Relaxed structures from a DFT study of Si2Cl6 adsorbed on amorphous HfO2 with 6.7 OH per nm²

They can include metastable forms and reference structures, such as a clean host or a free molecule. Learned potentials proposed many of the starting structures, and made any amorphous part.

A slab (Cl6H14Hf28O63Si2), relaxed in r2SCAN+rVV10 with the first 49 atoms held:
113
Lattice="11.0452 0 0 -0.3012 10.8186 0 0 0 34" pbc="T T F"
H 3.936 6.808 5
O 4.146 7.473 5.655
H 0.503 1.544 6.021
H 2.618 3.776 6.006
O 1.034 0.885 6.479
O 1.971 3.436 6.627
H 6.892 8.544 6.691
O 1.544 9.102 6.869
O 9.528 8.735 7.066
Hf 3.057 7.979 7.209
H 4.377 10.627 7.22
O 2.018 6.307 7.3
O 4.565 9.685 7.311
O 6.901 8.257 7.61
Hf -0.088 9.996 7.559
O 10.165 4.413 7.75
Hf 2.333 1.742 7.914
O 4.261 1.958 7.916
Hf 1.026 4.792 7.981
H 6.879 6.044 7.958
O 9.872 0.572 8.287
O 6.962 5.309 8.578
O 7.571 2.533 8.751
Hf 8.725 8.243 8.782
O 1.72 0.124 8.932
Hf 5.617 9.168 9.042
O 1.548 3.061 9.13
Hf 8.717 4.309 9.109
O 3.958 7.954 9.117
Hf 5.618 2.347 9.356
O 9.403 6.454 9.389
O 10.53 9.066 9.431
O 5.564 0.263 9.567
Hf 8.797 1.012 9.78
O 7.66 9.826 9.836
O 0.983 5.385 9.872
O 5.046 4.194 9.951
O 6.887 7.56 9.973
O 9.74 2.813 10.215
Hf 6.206 5.764 10.69
O 1.466 8.172 10.661
Hf 0.733 10.249 10.7
Hf -0.152 6.857 10.828
Hf 0.517 3.438 10.92
O 7.726 4.499 10.956
O 4.279 2.079 11.061
O 6.846 1.814 11.203
Hf 3.387 7.977 11.179
O 5.192 9.052 11.168
O 9.956 0.173 11.26
O 0.981 1.478 11.336
O 4.177 6.12 11.327
Hf 5.165 0.306 11.645
O 10.29 5.039 11.579
O 2.8 10.184 11.557
Hf 4.015 4 11.754
O 9.396 8.12 11.808
Hf 7.376 8.675 11.772
O 2.079 3.876 12.16
O 6.787 6.84 12.486
O 6.694 10.445 12.519
Hf 7.483 3.122 12.598
O 5.774 4.246 12.563
O 0.451 9.916 12.729
O 0.409 6.868 12.889
Hf 10.777 1.063 12.981
O -0.085 3.151 13.207
O 8.848 1.724 13.285
O 3.027 8.13 13.25
O 4.43 0.194 13.538
Hf 10.235 5.151 13.561
O 8.283 4.709 13.775
H 5.778 4.865 13.802
Hf 10.155 8.613 13.758
Hf 2.255 10.107 13.761
O 7.874 8.726 13.927
O 6.516 1.875 14.027
O 3.205 5.24 13.963
O 1.558 1.238 14.064
Hf 7.896 0.147 14.177
Hf 1.842 3.322 14.152
O 3.888 2.911 14.255
Hf 7.457 6.623 14.418
Hf 1.911 6.827 14.364
O 9.601 10.516 14.373
O 9.491 6.841 14.534
O 5.854 5.3 14.738
O 0.758 5.046 14.796
O 0.985 8.632 14.847
Hf 4.911 1.399 15.097
Hf 4.171 4.757 15.693
H 5.846 8.525 15.733
O 3.131 10.725 15.69
O 6.573 0.09 15.804
O 6.092 7.6 15.872
O 2.408 3.603 16.215
O 2.946 6.466 16.154
H 2.68 10.585 16.528
O 5.119 2.968 16.553
H 6.466 10.399 16.619
H 1.737 4.117 16.68
Cl 8.013 5.853 16.917
H 3.203 7.073 16.872
H 5.915 3.082 17.083
O 5.17 5.747 17.362
Si 6.187 7.224 17.592
Cl 7.592 9.018 17.825
Cl 4.42 8.47 18.034
H 5.298 5.181 18.146
Si 6.737 6.674 19.834
Cl 6.038 4.709 20.146
Cl 8.729 6.62 20.267
Cl 5.836 7.834 21.247

A slab (Cl6H14Hf28O63Si2), relaxed in r2SCAN+rVV10 with the first 49 atoms held:
113
Lattice="11.0452 0 0 -0.3012 10.8186 0 0 0 34" pbc="T T F"
H 3.936 6.808 5
O 4.146 7.473 5.655
H 0.503 1.544 6.021
H 2.618 3.776 6.006
O 1.034 0.885 6.479
O 1.971 3.436 6.627
H 6.892 8.544 6.691
O 1.544 9.102 6.869
O 9.528 8.735 7.066
Hf 3.057 7.979 7.209
H 4.377 10.627 7.22
O 2.018 6.307 7.3
O 4.565 9.685 7.311
O 6.901 8.257 7.61
Hf -0.088 9.996 7.559
O 10.165 4.413 7.75
Hf 2.333 1.742 7.914
O 4.261 1.958 7.916
Hf 1.026 4.792 7.981
H 6.879 6.044 7.958
O 9.872 0.572 8.287
O 6.962 5.309 8.578
O 7.571 2.533 8.751
Hf 8.725 8.243 8.782
O 1.72 0.124 8.932
Hf 5.617 9.168 9.042
O 1.548 3.061 9.13
Hf 8.717 4.309 9.109
O 3.958 7.954 9.117
Hf 5.618 2.347 9.356
O 9.403 6.454 9.389
O 10.53 9.066 9.431
O 5.564 0.263 9.567
Hf 8.797 1.012 9.78
O 7.66 9.826 9.836
O 0.983 5.385 9.872
O 5.046 4.194 9.951
O 6.887 7.56 9.973
O 9.74 2.813 10.215
Hf 6.206 5.764 10.69
O 1.466 8.172 10.661
Hf 0.733 10.249 10.7
Hf -0.152 6.857 10.828
Hf 0.517 3.438 10.92
O 7.726 4.499 10.956
O 4.279 2.079 11.061
O 6.846 1.814 11.203
Hf 3.387 7.977 11.179
O 5.192 9.052 11.168
O 9.959 0.174 11.252
O 0.985 1.48 11.332
O 4.178 6.12 11.33
Hf 5.168 0.304 11.644
O 10.291 5.041 11.582
O 2.801 10.182 11.554
Hf 4.014 3.997 11.755
O 9.401 8.118 11.809
Hf 7.38 8.676 11.775
O 2.077 3.877 12.158
O 6.797 6.842 12.488
O 6.691 10.445 12.534
Hf 7.48 3.121 12.603
O 5.772 4.253 12.569
O 0.452 9.914 12.725
O 0.408 6.87 12.895
Hf 10.771 1.067 12.971
O 10.954 3.154 13.204
O 8.838 1.721 13.29
O 3.026 8.13 13.254
O 4.421 0.198 13.532
Hf 10.233 5.151 13.564
O 8.28 4.708 13.773
H 5.753 4.926 13.772
Hf 10.154 8.613 13.764
Hf 2.249 10.11 13.756
O 7.883 8.724 13.913
O 6.517 1.873 14.04
O 3.184 5.247 13.959
O 1.553 1.242 14.063
Hf 1.832 3.326 14.147
Hf 7.892 0.137 14.197
O 3.883 2.926 14.227
O 9.604 10.526 14.328
Hf 7.474 6.625 14.425
Hf 1.902 6.836 14.369
O 9.5 6.836 14.554
O 5.816 5.375 14.708
O 0.754 5.046 14.804
O 0.986 8.641 14.85
Hf 4.893 1.407 15.084
Hf 4.169 4.751 15.669
O 3.124 10.727 15.694
O 6.528 0.102 15.812
H 5.692 8.228 15.893
O 6.377 7.564 16.046
O 2.989 6.494 16.146
O 2.412 3.602 16.211
O 5.128 2.979 16.522
H 2.627 10.638 16.512
H 6.205 10.331 16.576
H 1.733 4.101 16.681
Cl 8.028 5.567 16.911
H 3.244 7.077 16.879
H 5.945 3.13 17.01
Cl 9.029 9.429 16.992
O 5.187 5.675 17.366
Si 6.351 6.973 17.754
Cl 4.7 8.463 18.084
H 5.073 5.224 18.219
Si 8.081 8.384 18.556
Cl 9.617 7.425 19.503
Cl 6.325 6.122 19.801
Cl 7.422 9.87 19.809

A slab (Cl6H14Hf28O63Si2), relaxed in r2SCAN+rVV10 with the first 49 atoms held:
113
Lattice="11.0452 0 0 -0.3012 10.8186 0 0 0 34" pbc="T T F"
H 3.936 6.808 5
O 4.146 7.473 5.655
H 0.503 1.544 6.021
H 2.618 3.776 6.006
O 1.034 0.885 6.479
O 1.971 3.436 6.627
H 6.892 8.544 6.691
O 1.544 9.102 6.869
O 9.528 8.735 7.066
Hf 3.057 7.979 7.209
H 4.377 10.627 7.22
O 2.018 6.307 7.3
O 4.565 9.685 7.311
O 6.901 8.257 7.61
Hf -0.088 9.996 7.559
O 10.165 4.413 7.75
Hf 2.333 1.742 7.914
O 4.261 1.958 7.916
Hf 1.026 4.792 7.981
H 6.879 6.044 7.958
O 9.872 0.572 8.287
O 6.962 5.309 8.578
O 7.571 2.533 8.751
Hf 8.725 8.243 8.782
O 1.72 0.124 8.932
Hf 5.617 9.168 9.042
O 1.548 3.061 9.13
Hf 8.717 4.309 9.109
O 3.958 7.954 9.117
Hf 5.618 2.347 9.356
O 9.403 6.454 9.389
O 10.53 9.066 9.431
O 5.564 0.263 9.567
Hf 8.797 1.012 9.78
O 7.66 9.826 9.836
O 0.983 5.385 9.872
O 5.046 4.194 9.951
O 6.887 7.56 9.973
O 9.74 2.813 10.215
Hf 6.206 5.764 10.69
O 1.466 8.172 10.661
Hf 0.733 10.249 10.7
Hf -0.152 6.857 10.828
Hf 0.517 3.438 10.92
O 7.726 4.499 10.956
O 4.279 2.079 11.061
O 6.846 1.814 11.203
Hf 3.387 7.977 11.179
O 5.192 9.052 11.168
O 9.962 0.165 11.259
O 0.983 1.479 11.339
O 4.173 6.112 11.328
O 2.796 10.172 11.547
Hf 5.16 0.302 11.634
O 10.299 5.037 11.597
Hf 7.384 8.696 11.749
Hf 4.024 4.004 11.766
O 9.406 8.091 11.795
O 2.087 3.874 12.162
O 6.735 6.885 12.47
O 6.691 10.456 12.497
Hf 7.48 3.127 12.603
O 5.773 4.245 12.605
O 0.451 9.902 12.729
O 0.391 6.871 12.92
Hf 10.793 1.064 12.989
O 8.859 1.725 13.245
O -0.071 3.153 13.237
O 3.018 8.108 13.242
O 4.418 0.175 13.517
Hf 10.229 5.152 13.584
O 8.284 4.693 13.807
Hf 10.16 8.595 13.758
O 7.942 8.764 13.847
Hf 2.253 10.082 13.754
H 5.793 4.866 13.922
O 3.202 5.2 14.018
Hf 7.918 0.137 14.146
O 1.582 1.222 14.07
O 6.556 1.863 14.079
Hf 1.864 3.329 14.166
O 3.901 2.862 14.305
Hf 7.423 6.686 14.38
Hf 1.932 6.8 14.38
O 9.634 10.527 14.388
O 9.462 6.835 14.623
O 0.748 5.051 14.825
O 5.881 5.305 14.841
O 0.992 8.619 14.865
Hf 4.931 1.325 15.084
O 3.171 10.619 15.694
O 6.246 10.714 15.717
Hf 4.191 4.668 15.807
O 6.668 7.61 15.987
H 6.139 9.791 16.013
O 2.351 3.586 16.25
O 2.968 6.46 16.17
Cl 8.627 2.671 16.436
H 2.653 10.533 16.498
O 5.044 2.802 16.606
H 1.677 4.149 16.647
H 6.081 7.098 16.566
H 3.171 6.913 16.992
Cl 0.753 0.619 17.249
H 5.52 2.786 17.439
O 4.92 5.53 17.491
Cl 8.907 9.302 17.471
H 5.617 5.161 18.036
Si 10.168 0.052 18.318
Si 8.847 1.971 18.341
Cl 6.995 1.619 19.143
Cl 9.776 3.403 19.448
Cl 10.396 10.398 20.225

A slab (Cl6H14Hf28O63Si2), relaxed in r2SCAN+rVV10 with the first 49 atoms held:
113
Lattice="11.0452 0 0 -0.3012 10.8186 0 0 0 34" pbc="T T F"
H 3.936 6.808 5
O 4.146 7.473 5.655
H 0.503 1.544 6.021
H 2.618 3.776 6.006
O 1.034 0.885 6.479
O 1.971 3.436 6.627
H 6.892 8.544 6.691
O 1.544 9.102 6.869
O 9.528 8.735 7.066
Hf 3.057 7.979 7.209
H 4.377 10.627 7.22
O 2.018 6.307 7.3
O 4.565 9.685 7.311
O 6.901 8.257 7.61
Hf -0.088 9.996 7.559
O 10.165 4.413 7.75
Hf 2.333 1.742 7.914
O 4.261 1.958 7.916
Hf 1.026 4.792 7.981
H 6.879 6.044 7.958
O 9.872 0.572 8.287
O 6.962 5.309 8.578
O 7.571 2.533 8.751
Hf 8.725 8.243 8.782
O 1.72 0.124 8.932
Hf 5.617 9.168 9.042
O 1.548 3.061 9.13
Hf 8.717 4.309 9.109
O 3.958 7.954 9.117
Hf 5.618 2.347 9.356
O 9.403 6.454 9.389
O 10.53 9.066 9.431
O 5.564 0.263 9.567
Hf 8.797 1.012 9.78
O 7.66 9.826 9.836
O 0.983 5.385 9.872
O 5.046 4.194 9.951
O 6.887 7.56 9.973
O 9.74 2.813 10.215
Hf 6.206 5.764 10.69
O 1.466 8.172 10.661
Hf 0.733 10.249 10.7
Hf -0.152 6.857 10.828
Hf 0.517 3.438 10.92
O 7.726 4.499 10.956
O 4.279 2.079 11.061
O 6.846 1.814 11.203
Hf 3.387 7.977 11.179
O 5.192 9.052 11.168
O 9.952 0.165 11.256
O 0.976 1.471 11.333
O 4.172 6.114 11.325
O 2.8 10.172 11.545
Hf 5.153 0.3 11.634
O 10.288 5.034 11.574
Hf 4.019 4.009 11.766
O 9.403 8.107 11.837
Hf 7.382 8.676 11.767
O 2.085 3.844 12.16
O 6.77 6.853 12.452
O 6.684 10.437 12.53
Hf 7.461 3.112 12.613
O 5.766 4.259 12.618
O 0.45 9.906 12.735
O 0.43 6.846 12.884
Hf 10.764 1.055 12.973
O -0.086 3.14 13.206
O 8.836 1.723 13.281
O 3.049 8.129 13.251
O 4.383 0.276 13.497
Hf 10.264 5.134 13.554
O 8.289 4.714 13.794
H 5.734 5.021 13.839
Hf 10.18 8.611 13.797
Hf 2.26 10.106 13.766
O 3.223 5.211 13.932
O 7.87 8.694 13.94
O 1.556 1.223 14.066
O 6.542 1.865 14.09
Hf 7.87 0.136 14.188
Hf 1.847 3.293 14.155
O 3.889 2.907 14.306
O 9.586 10.516 14.343
Hf 7.521 6.615 14.364
Hf 1.941 6.809 14.354
O 9.539 6.805 14.562
O 0.781 5.035 14.782
O 5.817 5.472 14.767
O 1.015 8.611 14.837
Hf 4.902 1.348 15.126
Hf 4.148 4.706 15.685
O 3.129 10.713 15.704
O 6.194 10.794 15.772
O 2.364 3.633 16.227
O 2.963 6.424 16.163
H 5.935 10.002 16.291
O 7.415 6.882 16.432
H 3.245 10.082 16.438
O 5.1 2.946 16.54
H 1.688 4.184 16.639
H 3.346 7.184 16.675
H 6.132 5.941 17.048
Cl 9.631 8.904 16.971
H 5.583 3.017 17.367
O 5.258 5.614 17.391
Si 8.511 7.261 17.536
Cl 4.567 8.593 17.453
H 4.89 6.459 17.743
Cl 9.791 5.669 17.796
Si 7.772 7.896 19.669
Cl 7.148 9.832 19.68
Cl 6.31 6.684 20.406
Cl 9.4 7.756 20.891

A slab (Cl6H14Hf28O63Si2), relaxed in r2SCAN+rVV10 with the first 49 atoms held:
113
Lattice="11.0452 0 0 -0.3012 10.8186 0 0 0 34" pbc="T T F"
H 3.936 6.808 5
O 4.146 7.473 5.655
H 0.503 1.544 6.021
H 2.618 3.776 6.006
O 1.034 0.885 6.479
O 1.971 3.436 6.627
H 6.892 8.544 6.691
O 1.544 9.102 6.869
O 9.528 8.735 7.066
Hf 3.057 7.979 7.209
H 4.377 10.627 7.22
O 2.018 6.307 7.3
O 4.565 9.685 7.311
O 6.901 8.257 7.61
Hf -0.088 9.996 7.559
O 10.165 4.413 7.75
Hf 2.333 1.742 7.914
O 4.261 1.958 7.916
Hf 1.026 4.792 7.981
H 6.879 6.044 7.958
O 9.872 0.572 8.287
O 6.962 5.309 8.578
O 7.571 2.533 8.751
Hf 8.725 8.243 8.782
O 1.72 0.124 8.932
Hf 5.617 9.168 9.042
O 1.548 3.061 9.13
Hf 8.717 4.309 9.109
O 3.958 7.954 9.117
Hf 5.618 2.347 9.356
O 9.403 6.454 9.389
O 10.53 9.066 9.431
O 5.564 0.263 9.567
Hf 8.797 1.012 9.78
O 7.66 9.826 9.836
O 0.983 5.385 9.872
O 5.046 4.194 9.951
O 6.887 7.56 9.973
O 9.74 2.813 10.215
Hf 6.206 5.764 10.69
O 1.466 8.172 10.661
Hf 0.733 10.249 10.7
Hf -0.152 6.857 10.828
Hf 0.517 3.438 10.92
O 7.726 4.499 10.956
O 4.279 2.079 11.061
O 6.846 1.814 11.203
Hf 3.387 7.977 11.179
O 5.192 9.052 11.168
O 9.947 0.165 11.261
O 0.97 1.471 11.336
O 4.17 6.114 11.324
O 2.798 10.176 11.543
Hf 5.15 0.3 11.634
O 10.297 5.033 11.583
Hf 4.019 4.01 11.77
O 9.401 8.101 11.837
Hf 7.381 8.679 11.765
O 2.084 3.841 12.16
O 6.76 6.859 12.45
O 6.684 10.436 12.533
Hf 7.464 3.111 12.61
O 5.769 4.257 12.617
O 0.449 9.905 12.736
O 0.421 6.856 12.888
Hf 10.765 1.052 12.981
O -0.085 3.141 13.222
O 3.053 8.136 13.246
O 8.84 1.722 13.29
O 4.387 0.273 13.498
Hf 10.27 5.133 13.564
O 8.284 4.736 13.748
H 5.747 5.007 13.836
Hf 10.182 8.602 13.793
Hf 2.26 10.112 13.77
O 3.238 5.209 13.921
O 7.879 8.689 13.938
O 1.559 1.222 14.064
O 6.548 1.864 14.094
Hf 7.872 0.134 14.191
Hf 1.853 3.295 14.157
O 3.895 2.905 14.294
Hf 1.953 6.813 14.347
Hf 7.524 6.613 14.352
O 9.59 10.507 14.358
O 9.546 6.8 14.598
O 0.809 5.051 14.77
O 5.832 5.462 14.765
O 1.014 8.608 14.841
Hf 4.902 1.353 15.125
Hf 4.157 4.713 15.679
O 3.123 10.726 15.703
O 6.19 10.787 15.772
O 3.004 6.449 16.132
O 2.386 3.626 16.221
H 5.922 9.999 16.289
O 7.38 6.888 16.418
H 3.244 10.091 16.436
O 5.119 2.957 16.531
Cl 9.401 3.876 16.686
H 1.71 4.148 16.674
H 3.371 7.214 16.656
H 6.107 5.987 17.04
Cl 9.609 8.842 17.112
H 5.63 3.029 17.341
O 5.248 5.637 17.403
Cl 4.473 8.634 17.491
Si 8.405 7.249 17.592
H 4.866 6.471 17.761
Si 9.697 5.349 18.108
Cl 0.644 5.79 18.195
Cl 7.447 7.736 19.322
Cl 9.13 4.528 19.883

A slab (Cl6H14Hf28O63Si2), relaxed in r2SCAN+rVV10 with the first 49 atoms held:
113
Lattice="11.0452 0 0 -0.3012 10.8186 0 0 0 34" pbc="T T F"
H 3.936 6.808 5
O 4.146 7.473 5.655
H 0.503 1.544 6.021
H 2.618 3.776 6.006
O 1.034 0.885 6.479
O 1.971 3.436 6.627
H 6.892 8.544 6.691
O 1.544 9.102 6.869
O 9.528 8.735 7.066
Hf 3.057 7.979 7.209
H 4.377 10.627 7.22
O 2.018 6.307 7.3
O 4.565 9.685 7.311
O 6.901 8.257 7.61
Hf -0.088 9.996 7.559
O 10.165 4.413 7.75
Hf 2.333 1.742 7.914
O 4.261 1.958 7.916
Hf 1.026 4.792 7.981
H 6.879 6.044 7.958
O 9.872 0.572 8.287
O 6.962 5.309 8.578
O 7.571 2.533 8.751
Hf 8.725 8.243 8.782
O 1.72 0.124 8.932
Hf 5.617 9.168 9.042
O 1.548 3.061 9.13
Hf 8.717 4.309 9.109
O 3.958 7.954 9.117
Hf 5.618 2.347 9.356
O 9.403 6.454 9.389
O 10.53 9.066 9.431
O 5.564 0.263 9.567
Hf 8.797 1.012 9.78
O 7.66 9.826 9.836
O 0.983 5.385 9.872
O 5.046 4.194 9.951
O 6.887 7.56 9.973
O 9.74 2.813 10.215
Hf 6.206 5.764 10.69
O 1.466 8.172 10.661
Hf 0.733 10.249 10.7
Hf -0.152 6.857 10.828
Hf 0.517 3.438 10.92
O 7.726 4.499 10.956
O 4.279 2.079 11.061
O 6.846 1.814 11.203
Hf 3.387 7.977 11.179
O 5.192 9.052 11.168
O 9.962 0.185 11.263
O 0.998 1.496 11.361
O 4.181 6.142 11.36
O 10.287 5.048 11.608
O 2.784 10.191 11.572
Hf 5.142 0.309 11.655
Hf 7.385 8.709 11.746
Hf 4.037 3.943 11.805
O 9.407 8.111 11.823
O 2.059 4.098 12.155
O 6.795 6.876 12.433
O 6.7 10.469 12.495
Hf 7.425 3.164 12.595
O 5.788 4.38 12.614
O 0.434 9.909 12.736
O 0.41 6.858 12.935
Hf 10.754 1.066 12.999
O -0.048 3.153 13.198
O 3.006 8.096 13.249
O 8.827 1.776 13.319
O 4.458 0.099 13.562
O 3.83 2.744 13.584
Hf 10.289 5.15 13.598
O 8.298 4.743 13.824
Hf 10.155 8.618 13.769
Hf 2.251 10.098 13.767
O 7.869 8.716 13.899
O 6.462 1.927 13.994
H 5.559 5.223 14.041
O 1.526 1.206 14.084
Hf 1.905 3.315 14.073
Hf 7.816 0.209 14.166
O 3.245 5.154 14.349
Hf 7.5 6.64 14.291
Hf 1.948 6.824 14.406
O 9.547 10.521 14.374
O 9.517 6.841 14.636
O 0.808 4.99 14.844
O 5.76 5.686 14.907
O 0.977 8.624 14.87
Hf 4.707 1.587 14.962
O 6.42 0.177 15.736
O 3.087 10.797 15.702
O 2.985 2.966 15.931
Hf 4.146 4.963 16.145
O 5.417 3.233 16.199
H 6.363 3.402 16.154
O 3.064 6.853 16.175
H 5.878 10.202 16.226
O 7.165 7.335 16.336
H 2.747 0.092 16.41
H 2.589 2.857 16.808
H 6.469 6.79 16.859
H 7.878 7.549 16.949
H 2.936 7.342 16.996
O 5.457 5.921 17.538
Cl 2.84 4.625 18.275
Si 5.657 5.871 19.13
Cl 2.952 8.27 19.149
Cl 7.443 6.883 19.49
Cl 5.943 3.996 19.881
Si 4.062 7.05 20.402
Cl 2.811 5.908 21.516
Cl 5.024 8.315 21.683
